Relaxed crystal structures

Pr2NiZrO6 (P21/c), relaxed in r2SCAN+U:
{"group": "P2_1/c", "cell": {"a": 5.595, "b": 5.804, "c": 9.717, "beta": 124.47}, "sites": [["Pr", "4e", 0.2329, 0.056, 0.7486], ["Ni", "2a", 0, 0, 0], ["Zr", "2d", 0.5, 0, 0.5], ["O", "4e", 0.1492, 0.2005, 0.4481], ["O", "4e", 0.2453, 0.7047, 0.4453], ["O", "4e", 0.3517, 0.0341, 0.2498]]}

Pr2MnZrO6 (P21/c), relaxed in r2SCAN+U:
{"group": "P2_1/c", "cell": {"a": 5.652, "b": 5.908, "c": 9.965, "beta": 125.16}, "sites": [["Pr", "4e", 0.2654, 0.0582, 0.748], ["Mn", "2a", 0, 0, 0], ["Zr", "2d", 0.5, 0, 0.5], ["O", "4e", 0.1423, 0.0449, 0.2561], ["O", "4e", 0.2579, 0.6922, 0.0559], ["O", "4e", 0.3723, 0.2064, 0.0629]]}

Pr2MnTiO6 (P21/c), relaxed in r2SCAN+U:
{"group": "P2_1/c", "cell": {"a": 5.543, "b": 5.755, "c": 9.671, "beta": 125.03}, "sites": [["Pr", "4e", 0.2628, 0.0556, 0.749], ["Mn", "2a", 0, 0, 0], ["Ti", "2d", 0.5, 0, 0.5], ["O", "4e", 0.166, 0.0317, 0.2618], ["O", "4e", 0.2627, 0.6911, 0.0479], ["O", "4e", 0.3643, 0.216, 0.0534]]}

La2MnZrO6 (P21/c), relaxed in r2SCAN+U:
{"group": "P2_1/c", "cell": {"a": 5.715, "b": 5.895, "c": 10.017, "beta": 125.16}, "sites": [["La", "4e", 0.2617, 0.0501, 0.7482], ["Mn", "2a", 0, 0, 0], ["Zr", "2d", 0.5, 0, 0.5], ["O", "4e", 0.1478, 0.0417, 0.2564], ["O", "4e", 0.2583, 0.6936, 0.0538], ["O", "4e", 0.3678, 0.2074, 0.0603]]}

Pr2NiTiO6 (P21/c), relaxed in r2SCAN+U:
{"group": "P2_1/c", "cell": {"a": 5.494, "b": 5.618, "c": 9.558, "beta": 125.21}, "sites": [["Pr", "4e", 0.2602, 0.0486, 0.7492], ["Ni", "2a", 0, 0, 0], ["Ti", "2d", 0.5, 0, 0.5], ["O", "4e", 0.1733, 0.0216, 0.2568], ["O", "4e", 0.2595, 0.7019, 0.0432], ["O", "4e", 0.3447, 0.2164, 0.0456]]}

La2NiZrO6 (P21/c), relaxed in r2SCAN+U:
{"group": "P2_1/c", "cell": {"a": 5.66, "b": 5.778, "c": 9.883, "beta": 125.35}, "sites": [["La", "4e", 0.26, 0.0456, 0.7486], ["Ni", "2a", 0, 0, 0], ["Zr", "2d", 0.5, 0, 0.5], ["O", "4e", 0.1542, 0.0302, 0.2504], ["O", "4e", 0.2537, 0.7032, 0.0492], ["O", "4e", 0.3489, 0.2064, 0.0521]]}
